Relaxed point defects in HgGa4P4Se (R3m)

Each is one defect in a periodic cell, named by the atoms that it adds and removes. Nearby atoms may have rearranged, and its site needn't be the most stable one. Unless it was free, the lattice is the bulk crystal's, which may come from another functional.

One interstitial P atom (Ga28Hg7P29Se7, charge +3), loosely relaxed in r2SCAN:
71
Lattice="-7.8072 -6.7612 0 1.9518 -10.1418 0 0 -2.2537 16.424" pbc="T T T"
Hg -5.853 -10.196 0.055
Hg -4.559 -13.242 0.182
Hg -1.788 -10.258 0.19
Hg 1.875 -9.937 0.177
Hg -3.845 -7.47 0.211
Hg -0.205 -7.029 0.171
Hg -1.351 -2.959 0.205
P -3.955 -13.504 2.502
P -5.86 -10.136 2.489
P -3.893 -6.788 2.517
P -1.934 -3.334 2.51
P -5.834 -16.868 2.577
P -1.947 -10.167 2.59
P -0.043 -6.752 2.562
Ga -3.908 -4.495 3.124
Ga -5.875 -14.627 3.318
Ga -3.924 -11.271 3.284
Ga 0.032 -11.255 3.33
Ga -5.837 -7.903 3.278
Ga -1.952 -7.907 3.329
Ga 0.008 -4.485 3.268
P -3.913 -4.496 5.51
P -5.867 -14.635 5.641
P -3.915 -11.263 5.618
P -5.859 -7.886 5.615
P -0.004 -4.496 5.606
P 0.005 -11.258 5.654
P -1.96 -7.887 5.652
Ga -3.89 -15.769 6.323
Ga -1.952 -12.407 6.332
Ga -1.961 -5.614 6.321
Ga -5.857 -12.386 6.361
Ga -3.906 -9.019 6.364
Ga 0.006 -9.01 6.386
Ga 0.011 -2.254 6.371
P -3.898 -15.769 8.682
P -5.854 -12.386 8.705
P -1.953 -12.397 8.693
P -3.9 -9.014 8.711
P 0.005 -9.005 8.73
P -1.953 -5.616 8.678
P 0.008 -2.253 8.721
Ga -5.836 -16.902 9.428
Ga -3.897 -13.526 9.415
Ga -5.838 -10.144 9.437
Ga -1.939 -10.144 9.427
Ga -3.888 -6.755 9.387
Ga 0.004 -6.746 9.415
Ga -1.946 -3.379 9.427
P -5.842 -16.896 11.813
P -3.904 -13.51 11.795
P -5.85 -10.143 11.811
P -1.938 -10.132 11.813
P -3.893 -6.754 11.752
P 0.01 -6.745 11.789
P -1.955 -3.376 11.812
Ga -1.953 -14.665 12.444
Ga -5.818 -7.882 12.444
Ga -5.841 -14.644 12.499
Ga -3.882 -11.259 12.488
Ga 0.021 -11.267 12.495
Ga -1.941 -7.868 12.454
Ga 0.002 -4.507 12.496
Se -2.107 -14.828 14.922
Se -6.251 -14.642 14.927
Se -3.778 -11.576 14.929
Se -5.646 -7.887 14.921
Se -1.979 -7.671 14.924
Se 0.232 -4.23 14.926
Se -0.029 -11.333 14.981
P -3.889 -6.768 15.752

One interstitial P atom (Ga28Hg7P29Se7, charge -1), relaxed in r2SCAN:
71
Lattice="-7.8072 -6.7612 0 1.9518 -10.1418 0 0 -2.2537 16.424" pbc="T T T"
Hg -5.672 -9.934 0.001
Hg -0.351 -6.89 0.011
Hg -4.304 -5.905 0.268
P -2.926 -13.546 0.958
P -5.797 -16.978 2.428
P -5.789 -10.224 2.444
P -1.913 -10.221 2.413
P 0.052 -6.838 2.431
P -3.839 -6.836 2.515
P -1.893 -3.468 2.452
P -3.788 -13.626 2.889
Ga -5.821 -14.76 3.243
Ga 0.047 -11.353 3.167
Ga -5.78 -7.968 3.211
Ga -1.88 -7.991 3.191
Ga 0.065 -4.579 3.183
Ga -3.825 -11.304 3.307
Ga -3.749 -4.659 3.438
P 0.054 -11.315 5.546
P -5.827 -14.719 5.6
P -3.849 -11.286 5.65
P -5.809 -7.94 5.576
P -1.902 -7.95 5.565
P 0.064 -4.571 5.555
P -3.793 -4.573 5.743
Ga -5.797 -12.459 6.333
Ga 0.038 -9.08 6.346
Ga 0.058 -2.316 6.31
Ga -3.848 -15.839 6.353
Ga -1.874 -12.425 6.368
Ga -3.846 -9.047 6.372
Ga -1.839 -5.719 6.378
P -3.86 -15.822 8.706
P -5.815 -12.457 8.677
P -1.896 -12.421 8.717
P 0.019 -9.067 8.694
P -3.859 -9.045 8.716
P -1.898 -5.677 8.705
P 0.06 -2.297 8.657
Ga -5.82 -16.952 9.421
Ga -5.798 -10.212 9.429
Ga 0.033 -6.808 9.433
Ga -1.872 -3.413 9.435
Ga -3.847 -13.562 9.451
Ga -1.911 -10.181 9.502
Ga -3.844 -6.804 9.472
P -5.806 -16.973 11.755
P -3.833 -13.576 11.798
P -5.792 -10.256 11.774
P -3.852 -6.81 11.806
P 0.015 -6.809 11.759
P -1.865 -3.407 11.774
P -1.922 -10.206 11.86
Ga -5.8 -14.711 12.421
Ga -5.806 -8.012 12.444
Ga -1.844 -14.679 12.507
Ga 0.067 -11.308 12.574
Ga -1.909 -7.944 12.592
Ga 0.054 -4.567 12.556
Ga -3.858 -11.363 12.654
Se -6.515 -14.328 14.647
Se -1.92 -14.705 14.836
Se -6.02 -7.676 14.757
Se -0.079 -11.316 14.977
Se -3.853 -10.969 15.03
Se -2.144 -7.851 15.004
Se 0.068 -4.35 14.97
Hg -4.725 -15.3 15.994
Hg -5.816 -18.962 16.419
Hg -2.141 -12.566 16.372
Hg -1.747 -5.56 16.4

One interstitial P atom (Ga28Hg7P29Se7, charge -3), loosely relaxed in r2SCAN:
71
Lattice="-7.8072 -6.7612 0 1.9518 -10.1418 0 0 -2.2537 16.424" pbc="T T T"
Hg -1.721 -10.548 -0.001
Hg -6.145 -10.177 0.012
Hg -5.049 -14.147 0.259
Hg -2.824 -3.973 0.324
P -4.47 -5.873 0.98
P -5.784 -16.852 2.424
P -1.873 -10.004 2.431
P 0.049 -6.632 2.423
P -3.654 -13.364 2.534
P -5.767 -10.06 2.456
P -1.879 -3.269 2.535
P -3.872 -6.552 2.904
Ga -5.67 -14.519 2.995
Ga -3.771 -11.18 3.23
Ga 0.079 -11.148 3.208
Ga -1.861 -7.754 3.233
Ga 0.07 -4.399 3.209
Ga -5.829 -7.826 3.301
Ga -3.776 -4.249 3.568
P -5.818 -14.587 5.46
P -3.85 -11.155 5.597
P 0.039 -11.189 5.584
P -1.898 -7.831 5.606
P 0.057 -4.442 5.581
P -5.846 -7.851 5.653
P -3.841 -4.409 5.843
Ga -3.904 -15.714 6.334
Ga -5.78 -12.362 6.278
Ga 0.082 -8.938 6.327
Ga -1.9 -12.274 6.407
Ga -3.857 -8.942 6.389
Ga -1.861 -5.582 6.383
Ga 0.016 -2.208 6.377
P -5.801 -12.354 8.625
P -3.9 -15.742 8.674
P -1.916 -12.31 8.741
P -3.876 -8.937 8.733
P 0.035 -8.939 8.672
P -1.896 -5.563 8.716
P 0.001 -2.197 8.722
Ga -3.858 -13.501 9.42
Ga -5.835 -10.118 9.413
Ga 0.061 -6.685 9.427
Ga -5.849 -16.842 9.476
Ga -1.898 -10.067 9.466
Ga -3.864 -6.672 9.454
Ga -1.924 -3.327 9.53
P -3.832 -13.489 11.737
P -5.841 -10.087 11.734
P 0.063 -6.645 11.74
P -5.863 -16.818 11.799
P -1.884 -10.065 11.782
P -3.865 -6.681 11.774
P -1.912 -3.335 11.887
Ga -3.86 -11.198 12.394
Ga -5.838 -7.831 12.437
Ga -1.855 -7.799 12.448
Ga -5.822 -14.541 12.521
Ga 0.028 -11.22 12.637
Ga 0.072 -4.45 12.644
Ga -1.906 -14.618 12.676
Se -3.939 -11.942 14.619
Se -5.82 -7.981 14.721
Se -2.191 -8 14.754
Se -6.019 -14.64 14.857
Se -2.318 -14.896 15.033
Se -0.034 -11.243 15.026
Se -0.349 -4.696 15.011
Hg -3.936 -9.926 16.006
Hg -7.701 -9.196 16.336
Hg -0.344 -8.809 16.399

One interstitial P atom (Ga28Hg7P29Se7, charge +2, atomic moments summing to 0.6 μB), relaxed in r2SCAN:
71
Lattice="-7.8072 -6.7612 0 1.9518 -10.1418 0 0 -2.2537 16.424" pbc="T T T"
Hg -5.831 -16.758 0.138
Hg -4.323 -13.258 0.14
Hg -5.88 -10.292 0.074
Hg -0.107 -7.128 0.141
Hg -1.969 -10.171 0.171
Hg -3.879 -7.304 0.169
Hg -1.458 -3.007 0.155
P -3.944 -13.487 2.52
P -5.859 -10.133 2.498
P -3.898 -6.768 2.519
P -0.027 -6.758 2.534
P -1.936 -3.336 2.5
P -5.846 -16.871 2.556
P -1.957 -10.146 2.582
Ga -3.908 -4.482 3.142
Ga -5.868 -14.628 3.303
Ga -3.921 -11.257 3.303
Ga 0.022 -11.254 3.304
Ga -5.845 -7.888 3.266
Ga -1.949 -7.891 3.313
Ga 0.004 -4.492 3.252
P -3.911 -4.494 5.527
P -5.864 -14.637 5.636
P -3.92 -11.257 5.635
P -0.005 -11.256 5.636
P -5.86 -7.883 5.61
P -1.965 -7.88 5.642
P -0.011 -4.5 5.599
Ga -3.888 -15.768 6.335
Ga -1.956 -12.404 6.342
Ga -1.965 -5.616 6.335
Ga -5.864 -12.387 6.366
Ga -3.909 -9.011 6.377
Ga 0.001 -9.007 6.375
Ga 0.004 -2.251 6.354
P -3.9 -15.772 8.698
P -5.86 -12.384 8.709
P -1.959 -12.397 8.7
P -3.91 -9.003 8.725
P -0.01 -9.001 8.719
P -1.962 -5.616 8.692
P 0.001 -2.247 8.706
Ga -5.855 -16.896 9.429
Ga -3.904 -13.527 9.435
Ga -5.851 -10.139 9.447
Ga -1.95 -10.143 9.437
Ga -3.892 -6.752 9.448
Ga 0 -6.746 9.428
Ga -1.946 -3.374 9.433
P -5.861 -16.888 11.802
P -3.904 -13.506 11.809
P -5.864 -10.14 11.811
P -1.941 -10.132 11.81
P -3.893 -6.757 11.821
P 0.01 -6.751 11.79
P -1.951 -3.366 11.802
Ga -5.839 -14.64 12.519
Ga -1.943 -14.641 12.482
Ga 0.012 -11.262 12.523
Ga -3.888 -11.249 12.49
Ga -5.855 -7.883 12.472
Ga -1.92 -7.886 12.51
Ga -0.008 -4.517 12.51
Se -6.143 -14.711 14.948
Se -1.948 -14.696 14.94
Se -3.892 -11.468 14.931
Se -5.817 -7.838 14.92
Se -1.832 -7.795 14.942
Se 0.232 -4.334 14.929
Se -0.04 -11.447 14.973
P -3.858 -6.78 15.574

One interstitial Hg atom (Ga28Hg8P28Se7, charge +2), loosely relaxed in r2SCAN:
71
Lattice="-7.8072 -6.7612 0 1.9518 -10.1418 0 0 -2.2537 16.424" pbc="T T T"
Hg -3.719 -6.927 0.023
Hg 0.035 -0.206 0.006
Hg -1.911 -3.925 0.128
Hg 0.092 -7.155 0.175
Hg -3.894 -14.344 0.329
P -5.859 -16.909 2.432
P -5.883 -10.141 2.404
P -1.954 -10.146 2.394
P -3.901 -6.787 2.446
P 0.004 -6.772 2.531
P -1.965 -3.399 2.472
P -3.908 -13.56 2.567
Ga -3.911 -11.243 3.125
Ga -0.003 -11.268 3.164
Ga -5.859 -7.903 3.186
Ga -1.954 -7.919 3.218
Ga 0.007 -4.499 3.216
Ga -5.868 -14.691 3.281
Ga -3.873 -4.554 3.255
P -3.919 -11.258 5.492
P -0.013 -11.27 5.52
P -5.86 -7.88 5.532
P -5.874 -14.667 5.607
P -1.964 -7.892 5.556
P -3.909 -4.515 5.578
P 0.001 -4.508 5.554
Ga -3.9 -15.785 6.316
Ga -5.845 -12.393 6.29
Ga -1.964 -12.386 6.266
Ga -3.912 -9.018 6.286
Ga -0.02 -9.034 6.313
Ga -1.947 -5.639 6.289
Ga 0.004 -2.247 6.267
P -5.863 -12.367 8.647
P -1.963 -12.366 8.624
P -3.916 -8.995 8.644
P -1.971 -5.601 8.63
P 0.005 -2.22 8.617
P -3.913 -15.755 8.664
P -0.025 -8.997 8.662
Ga -0.021 -6.727 9.346
Ga -1.938 -3.338 9.332
Ga -5.862 -16.884 9.376
Ga -3.9 -13.497 9.377
Ga -5.857 -10.116 9.394
Ga -1.968 -10.127 9.396
Ga -3.902 -6.743 9.379
P -5.871 -16.839 11.743
P -3.911 -6.694 11.749
P -0.062 -6.666 11.699
P -1.92 -3.272 11.684
P -3.915 -13.453 11.758
P -5.863 -10.069 11.772
P -1.978 -10.079 11.768
Ga -5.939 -14.573 12.37
Ga -1.871 -14.571 12.38
Ga -3.911 -11.203 12.522
Ga -0.013 -11.183 12.461
Ga -5.861 -7.799 12.458
Ga -1.97 -7.824 12.483
Ga 0.001 -4.429 12.482
Se -6.293 -14.594 14.808
Se -1.444 -14.647 14.813
Hg -3.87 -14.488 14.871
Se 0.117 -11.309 14.895
Se -5.758 -8.099 14.899
Se -1.834 -8.102 14.904
Se -0.213 -4.577 14.903
Se -3.963 -11.407 14.957
Hg -6.1 -12.286 16.413
Hg -1.805 -12.319 16.393

One interstitial Ga atom (Ga29Hg7P28Se7, charge +3), loosely relaxed in r2SCAN:
71
Lattice="-7.8072 -6.7612 0 1.9518 -10.1418 0 0 -2.2537 16.424" pbc="T T T"
Hg -2.288 -9.924 0.083
Hg -3.909 -6.784 0.08
Hg -7.468 -6.59 0.078
Hg -1.958 -3.761 0.077
Hg -4.111 -13.599 0.164
Hg -5.707 -10.388 0.164
Hg 0.062 -6.524 0.159
P -5.861 -16.885 2.466
P -3.901 -13.514 2.546
P -5.871 -10.134 2.543
P -1.974 -10.127 2.474
P -3.918 -6.756 2.488
P -0.007 -6.761 2.543
P -1.954 -3.38 2.468
Ga -0.004 -11.263 3.164
Ga -5.864 -7.868 3.242
Ga -1.97 -7.887 3.247
Ga -3.884 -4.514 3.242
Ga -5.848 -14.654 3.265
Ga -3.903 -11.257 3.268
Ga -0.01 -4.51 3.266
P -0.007 -11.264 5.531
P -5.867 -14.649 5.599
P -3.902 -11.263 5.603
P -5.867 -7.881 5.587
P -1.962 -7.878 5.589
P -3.905 -4.502 5.586
P -0.009 -4.498 5.6
Ga -3.9 -15.773 6.324
Ga -5.853 -12.395 6.323
Ga -1.934 -12.395 6.317
Ga -3.905 -9.011 6.323
Ga -0.007 -9.024 6.312
Ga -1.951 -5.629 6.33
Ga -0.01 -2.246 6.317
P -3.903 -15.772 8.678
P -5.859 -12.394 8.678
P -1.953 -12.391 8.685
P -3.91 -9.008 8.672
P -0.006 -9.015 8.67
P -1.955 -5.639 8.695
P 0 -2.243 8.685
Ga -5.852 -16.894 9.398
Ga -3.902 -13.526 9.399
Ga -5.845 -10.145 9.396
Ga -1.953 -10.136 9.394
Ga -3.904 -6.767 9.404
Ga 0.011 -6.769 9.403
Ga -1.941 -3.383 9.363
P -5.834 -16.889 11.769
P -3.924 -13.502 11.774
P -5.833 -10.128 11.766
P -1.979 -10.123 11.764
P -3.907 -6.785 11.773
P 0.004 -6.79 11.777
P -1.949 -3.377 11.852
Ga -0.001 -11.176 12.447
Ga -5.841 -14.652 12.491
Ga -2.019 -14.697 12.45
Ga -3.892 -11.27 12.509
Ga -5.856 -7.893 12.499
Ga -1.944 -7.886 12.503
Ga 0.093 -4.557 12.451
Ga 0.014 -13.521 14.454
Se -5.849 -14.684 14.95
Se -1.968 -14.66 14.931
Se -4.104 -11.237 14.939
Se -0.03 -11.234 14.929
Se -1.918 -8.057 14.935
Se -5.731 -7.769 14.932
Se 0.058 -4.515 14.933

One interstitial Ga atom (Ga29Hg7P28Se7, charge +1), loosely relaxed in r2SCAN:
71
Lattice="-7.8072 -6.7612 0 1.9518 -10.1418 0 0 -2.2537 16.424" pbc="T T T"
Hg -3.885 -6.818 0.004
Hg -3.779 -13.265 0.069
Hg -6.166 -10.286 0.076
Hg -2.47 -9.832 0.058
Hg 0.187 -6.964 0.095
Hg -7.268 -6.406 0.09
Hg -1.892 -3.991 0.088
P -2.023 -10.097 2.447
P -3.909 -6.761 2.445
P -5.797 -16.848 2.46
P -3.891 -13.493 2.483
P -5.892 -10.145 2.484
P 0.004 -6.777 2.504
P -1.95 -3.451 2.47
Ga 0 -11.261 2.969
Ga -3.929 -11.257 3.247
Ga -5.837 -7.891 3.23
Ga -1.964 -7.875 3.243
Ga -3.91 -4.528 3.236
Ga -5.828 -14.622 3.258
Ga 0.008 -4.535 3.267
P -0.004 -11.261 5.427
P -5.855 -14.64 5.596
P -3.912 -11.264 5.588
P -5.858 -7.888 5.576
P -1.963 -7.879 5.585
P -3.91 -4.508 5.582
P -0.004 -4.513 5.601
Ga -3.9 -15.781 6.332
Ga -5.85 -12.396 6.348
Ga -1.923 -12.383 6.286
Ga -3.902 -9.018 6.333
Ga 0 -9.04 6.288
Ga -1.951 -5.636 6.337
Ga -0.024 -2.239 6.288
P -3.913 -15.775 8.686
P -5.858 -12.389 8.694
P -1.947 -12.394 8.654
P -3.908 -9.008 8.683
P -0.007 -9.016 8.655
P -1.956 -5.628 8.689
P -0.019 -2.238 8.654
Ga -5.864 -16.903 9.43
Ga -3.892 -13.521 9.422
Ga -1.946 -10.151 9.41
Ga -5.867 -10.128 9.41
Ga -3.899 -6.756 9.424
Ga 0.004 -6.765 9.424
Ga -1.946 -3.377 9.428
P -5.866 -16.903 11.804
P -3.908 -13.523 11.795
P -5.872 -10.146 11.772
P -1.948 -10.142 11.778
P -3.917 -6.756 11.787
P -0.002 -6.764 11.798
P -1.96 -3.38 11.793
Ga -5.853 -14.654 12.549
Ga -1.955 -14.651 12.538
Ga -3.892 -11.264 12.487
Ga 0 -11.275 12.545
Ga -5.863 -7.909 12.489
Ga -1.96 -7.884 12.483
Ga 0 -4.518 12.536
Se -4.23 -11.264 14.891
Se -1.847 -8.148 14.895
Se -5.649 -7.663 14.894
Se -5.85 -14.692 14.989
Se -1.844 -14.604 14.957
Se -0.051 -11.353 14.975
Se -0.014 -4.4 14.956
Ga 0.021 -13.54 16.383

One interstitial Ga atom (Ga29Hg7P28Se7, charge +2, atomic moments summing to 0.6 μB), relaxed in r2SCAN:
71
Lattice="-7.8072 -6.7612 0 1.9518 -10.1418 0 0 -2.2537 16.424" pbc="T T T"
Hg -4.056 -13.586 0.134
Hg -5.741 -10.411 0.123
Hg -2.174 -9.976 0.074
Hg -3.929 -6.843 0.055
Hg -7.55 -6.611 0.06
Hg -0.027 -6.57 0.132
Hg -1.955 -3.661 0.06
P -5.859 -16.884 2.468
P -3.901 -13.515 2.531
P -5.859 -10.137 2.515
P -1.968 -10.124 2.484
P -3.911 -6.755 2.471
P -0.007 -6.752 2.531
P -1.95 -3.375 2.47
Ga 0 -11.26 3.184
Ga -5.856 -7.871 3.223
Ga -1.965 -7.882 3.248
Ga -3.884 -4.512 3.232
Ga -5.848 -14.649 3.253
Ga -3.9 -11.259 3.258
Ga 0.001 -4.501 3.259
P -0.005 -11.261 5.548
P -5.867 -14.645 5.591
P -3.904 -11.262 5.597
P -5.865 -7.881 5.574
P -1.963 -7.878 5.591
P -3.905 -4.502 5.582
P -0.007 -4.495 5.597
Ga -3.9 -15.773 6.32
Ga -5.855 -12.392 6.326
Ga -1.939 -12.394 6.322
Ga -3.907 -9.011 6.324
Ga -0.005 -9.019 6.319
Ga -1.95 -5.628 6.334
Ga -0.003 -2.244 6.324
P -3.903 -15.768 8.674
P -5.863 -12.391 8.679
P -1.951 -12.391 8.682
P -3.911 -9.008 8.673
P -0.005 -9.014 8.673
P -1.958 -5.633 8.69
P -0.004 -2.245 8.684
Ga -5.847 -16.897 9.401
Ga -3.902 -13.519 9.401
Ga -5.849 -10.14 9.402
Ga -1.955 -10.137 9.401
Ga -3.903 -6.765 9.408
Ga 0.004 -6.766 9.405
Ga -1.946 -3.381 9.422
P -5.83 -16.878 11.767
P -3.925 -13.497 11.771
P -5.826 -10.13 11.771
P -1.969 -10.111 11.768
P -3.915 -6.783 11.774
P 0.005 -6.784 11.776
P -1.948 -3.375 11.873
Ga -2.018 -14.691 12.462
Ga -5.843 -14.642 12.501
Ga -3.88 -11.262 12.518
Ga 0.007 -11.175 12.456
Ga -5.86 -7.897 12.511
Ga -1.946 -7.87 12.507
Ga 0.089 -4.551 12.468
Ga 0.017 -13.528 14.44
Se -5.878 -14.732 14.944
Se -4.038 -11.286 14.947
Se -1.972 -7.997 14.935
Se -5.749 -7.81 14.937
Se -2.014 -14.667 14.96
Se -0.005 -11.194 14.951
Se 0.096 -4.539 14.968

Se in place of one P atom (Ga28Hg7P27Se8, charge +1), relaxed in r2SCAN:
70
Lattice="-7.8072 -6.7612 0 1.9518 -10.1418 0 0 -2.2537 16.424" pbc="T T T"
Hg -3.947 -13.451 0.028
Hg -1.911 -10.195 0.022
Hg -5.803 -10.138 0.035
Hg -3.871 -6.898 0.025
Hg -0.004 -6.629 0.032
Hg -2.058 -3.441 0.03
Se -5.86 -16.893 2.299
P -1.969 -10.128 2.449
P -3.898 -6.753 2.448
P -3.894 -13.507 2.451
P -5.862 -10.154 2.459
P -0.022 -6.742 2.453
P -1.96 -3.392 2.452
Ga -5.855 -14.549 3.232
Ga -3.898 -11.267 3.234
Ga -0.077 -11.312 3.235
Ga -5.773 -7.936 3.237
Ga -1.95 -7.887 3.227
Ga -3.903 -4.509 3.224
Ga -0.001 -4.504 3.236
P -5.861 -14.654 5.578
P -3.905 -11.262 5.585
P 0.004 -11.259 5.579
P -5.869 -7.881 5.58
P -1.957 -7.88 5.582
P -3.907 -4.505 5.58
P -0.002 -4.503 5.587
Ga -3.896 -15.774 6.341
Ga -5.848 -12.394 6.34
Ga -1.946 -12.397 6.34
Ga -3.899 -9.015 6.341
Ga -0.001 -9.012 6.344
Ga -1.947 -5.632 6.344
Ga 0.003 -2.257 6.344
P -3.905 -15.775 8.699
P -5.855 -12.399 8.7
P -1.945 -12.395 8.699
P -3.909 -9.011 8.699
P 0.004 -9.017 8.7
P -1.952 -5.632 8.7
P 0 -2.252 8.701
Ga -1.947 -10.142 9.449
Ga -5.845 -16.91 9.466
Ga -3.891 -13.526 9.455
Ga -5.851 -10.147 9.461
Ga -3.894 -6.76 9.455
Ga 0.006 -6.768 9.453
Ga -1.938 -3.384 9.464
P -5.847 -16.912 11.834
P -3.897 -13.521 11.822
P -5.856 -10.145 11.831
P -1.956 -10.142 11.812
P -3.888 -6.755 11.816
P 0.009 -6.776 11.816
P -1.943 -3.382 11.834
Ga -5.838 -14.661 12.558
Ga -1.936 -14.651 12.562
Ga -3.897 -11.27 12.559
Ga -0.002 -11.27 12.556
Ga -5.827 -7.889 12.556
Ga -1.937 -7.897 12.563
Ga 0.014 -4.532 12.555
Se -5.859 -14.645 14.978
Se -1.951 -14.641 14.981
Se -3.896 -11.318 14.977
Se -0.099 -11.149 14.971
Se -1.987 -7.909 14.98
Se -5.698 -7.8 14.969
Se -0.026 -4.681 14.972
Hg -7.781 -9.029 15.817

Se in place of one Hg atom (Ga28Hg6P28Se8, charge +2), loosely relaxed in r2SCAN:
70
Lattice="-7.8072 -6.7612 0 1.9518 -10.1418 0 0 -2.2537 16.424" pbc="T T T"
Hg -0.033 -6.781 0.038
Hg -4.208 -13.372 0.138
Hg -2.073 -10.43 0.123
Hg -5.579 -9.998 0.071
Hg -3.671 -6.664 0.092
Hg -2.202 -3.281 0.139
P -5.853 -16.922 2.372
P -3.924 -13.542 2.524
P -1.957 -10.169 2.52
P -5.841 -10.14 2.48
P -3.907 -6.763 2.495
P 0.001 -6.787 2.466
P -1.954 -3.374 2.525
Ga -5.864 -14.715 3.222
Ga 0.043 -11.254 3.239
Ga -5.881 -7.884 3.205
Ga -1.946 -7.899 3.224
Ga -3.898 -4.52 3.248
Ga 0.02 -4.531 3.191
Ga -3.906 -11.286 3.267
P -5.867 -14.662 5.58
P -3.912 -11.272 5.606
P 0.004 -11.267 5.595
P -5.857 -7.888 5.57
P -1.953 -7.894 5.58
P -3.911 -4.51 5.597
P 0.002 -4.514 5.559
Ga -3.906 -15.786 6.33
Ga -5.858 -12.41 6.328
Ga -1.945 -12.4 6.336
Ga -3.901 -9.018 6.331
Ga 0.005 -9.021 6.341
Ga -1.943 -5.643 6.324
Ga 0.012 -2.263 6.321
P -3.911 -15.779 8.694
P -5.857 -12.411 8.692
P -1.945 -12.399 8.699
P -3.904 -9.02 8.696
P 0.004 -9.013 8.702
P -1.955 -5.643 8.692
P 0.005 -2.262 8.689
Ga -5.85 -16.914 9.433
Ga -3.893 -13.529 9.435
Ga -5.845 -10.161 9.42
Ga -1.94 -10.145 9.43
Ga -3.904 -6.771 9.425
Ga 0.006 -6.763 9.442
Ga -1.939 -3.394 9.424
P -5.855 -16.903 11.82
P -3.897 -13.521 11.815
P -5.84 -10.16 11.806
P -1.954 -10.137 11.807
P -3.896 -6.767 11.809
P 0.01 -6.763 11.825
P -1.954 -3.391 11.807
Ga -1.944 -14.657 12.53
Ga 0.005 -11.279 12.491
Ga -5.85 -7.909 12.471
Ga -1.941 -7.896 12.545
Ga 0.014 -4.499 12.499
Ga -5.829 -14.655 12.555
Ga -3.88 -11.281 12.553
Se -0.175 -11.331 14.948
Se -2.11 -14.78 14.96
Se -5.957 -14.53 14.983
Se -3.735 -11.151 14.981
Se -5.806 -7.859 14.965
Se -1.883 -7.746 14.972
Se -0.005 -4.529 15.006
Se -7.761 -8.997 15.826

Se in place of one Hg atom (Ga28Hg6P28Se8, charge +1, atomic moments summing to 0.6 μB), loosely relaxed in r2SCAN:
70
Lattice="-7.8072 -6.7612 0 1.9518 -10.1418 0 0 -2.2537 16.424" pbc="T T T"
Hg -4.175 -13.503 0.133
Hg -2.117 -10.377 0.137
Hg -5.659 -10.009 0.069
Hg 0.002 -6.841 0.053
Hg -3.567 -6.63 0.106
Hg -2.226 -3.212 0.155
P -5.878 -16.908 2.341
P -3.934 -13.553 2.536
P -1.962 -10.168 2.539
P -5.853 -10.129 2.487
P -3.909 -6.762 2.503
P 0 -6.796 2.486
P -1.956 -3.366 2.538
Ga -5.868 -14.755 3.243
Ga 0.07 -11.234 3.25
Ga -1.956 -7.898 3.242
Ga -5.931 -7.85 3.194
Ga 0.018 -4.534 3.189
Ga -3.917 -11.29 3.259
Ga -3.9 -4.516 3.255
P -5.872 -14.654 5.602
P -3.917 -11.272 5.606
P -0.004 -11.266 5.607
P -5.861 -7.882 5.569
P -1.954 -7.892 5.601
P -3.918 -4.507 5.609
P -0.002 -4.506 5.563
Ga -3.914 -15.786 6.343
Ga -5.862 -12.403 6.335
Ga -1.95 -12.396 6.344
Ga -3.911 -9.016 6.329
Ga -1.944 -5.635 6.327
Ga 0.009 -2.255 6.331
Ga 0.005 -9.025 6.354
P -3.912 -15.776 8.707
P -5.856 -12.402 8.698
P -1.953 -12.399 8.707
P -3.91 -9.013 8.692
P 0.001 -9.022 8.711
P -1.947 -5.636 8.689
P 0.008 -2.258 8.701
Ga -5.844 -10.155 9.447
Ga -1.954 -10.142 9.437
Ga -3.894 -6.761 9.423
Ga 0.01 -6.771 9.433
Ga -1.939 -3.388 9.436
Ga -5.848 -16.915 9.462
Ga -3.898 -13.526 9.455
P -5.848 -16.913 11.845
P -3.895 -13.522 11.832
P -5.847 -10.153 11.825
P -1.969 -10.135 11.804
P -3.877 -6.751 11.79
P 0.017 -6.787 11.797
P -1.945 -3.381 11.811
Ga -1.929 -14.65 12.542
Ga -0.016 -11.264 12.511
Ga -5.811 -7.889 12.5
Ga -1.938 -7.895 12.549
Ga 0.011 -4.538 12.491
Ga -5.827 -14.665 12.573
Ga -3.891 -11.279 12.575
Se -0.25 -11.316 14.938
Se -5.635 -7.859 14.938
Se -0.05 -4.646 14.945
Se -2.12 -14.738 14.969
Se -5.912 -14.581 15.001
Se -3.807 -11.143 15.003
Se -1.81 -7.7 14.966
Se -7.741 -9.011 15.386
